Relaxed crystal structures

PbTiO3 (R-3), relaxed in r2SCAN+U+rVV10:
{"group": "R-3", "cell": {"a": 5.176, "c": 19.726}, "sites": [["Ti", "6c", 0, 0, 0.1661], ["Pb", "6c", 0, 0, 0.3871], ["O", "18f", -0.0005, 0.3705, 0.5545]]}

ZnTiO3 (R-3), relaxed in r2SCAN+U+rVV10:
{"group": "R-3", "cell": {"a": 5.07, "c": 13.808}, "sites": [["Ti", "6c", 0, 0, 0.1464], ["Zn", "6c", 0, 0, 0.361], ["O", "18f", 0.3159, 0.0198, 0.2459]]}

HgTiO3 (R-3), relaxed in r2SCAN+U+rVV10:
{"group": "R-3", "cell": {"a": 5.3, "c": 15.123}, "sites": [["Ti", "6c", 0, 0, 0.1528], ["Hg", "6c", 0, 0, 0.3697], ["O", "18f", 0.3225, 0.0521, 0.239]]}

TiSnO3 (R-3), relaxed in r2SCAN+U+rVV10:
{"group": "R-3", "cell": {"a": 5.072, "c": 20.522}, "sites": [["Ti", "6c", 0, 0, 0.1684], ["Sn", "6c", 0, 0, 0.3931], ["O", "18f", 0.0009, 0.3553, 0.5519]]}

CdTiO3 (R-3), relaxed in r2SCAN+U+rVV10:
{"group": "R-3", "cell": {"a": 5.244, "c": 14.792}, "sites": [["Ti", "6c", 0, 0, 0.1502], ["Cd", "6c", 0, 0, 0.3637], ["O", "18f", 0.3212, 0.0445, 0.241]]}

TiRuO3 (R-3), relaxed in r2SCAN+U+rVV10:
{"group": "R-3", "cell": {"a": 5.269, "c": 12.905}, "sites": [["Ti", "6c", 0, 0, 0.1547], ["Ru", "6c", 0, 0, 0.3412], ["O", "18f", 0.3255, 0.0077, 0.2475]]}

GeRuO3 (R-3), no spin, relaxed in r2SCAN+U+rVV10:
{"group": "R-3", "cell": {"a": 4.992, "c": 14.174}, "sites": [["Ge", "6c", 0, 0, 0.1507], ["Ru", "6c", 0, 0, 0.3486], ["O", "18f", 0.3112, 0.0179, 0.241]]}

TiOsO3 (R-3), relaxed in r2SCAN+U+rVV10:
{"group": "R-3", "cell": {"a": 5.406, "c": 12.37}, "sites": [["Ti", "6c", 0, 0, 0.1525], ["Os", "6c", 0, 0, 0.3409], ["O", "18f", 0.3277, 0.0025, 0.2497]]}

SrTiO3 (R-3), relaxed in r2SCAN+U+rVV10:
{"group": "R-3", "cell": {"a": 5.37, "c": 15.776}, "sites": [["Ti", "6c", 0, 0, 0.1542], ["Sr", "6c", 0, 0, 0.3691], ["O", "18f", 0.3255, 0.0789, 0.2392]]}
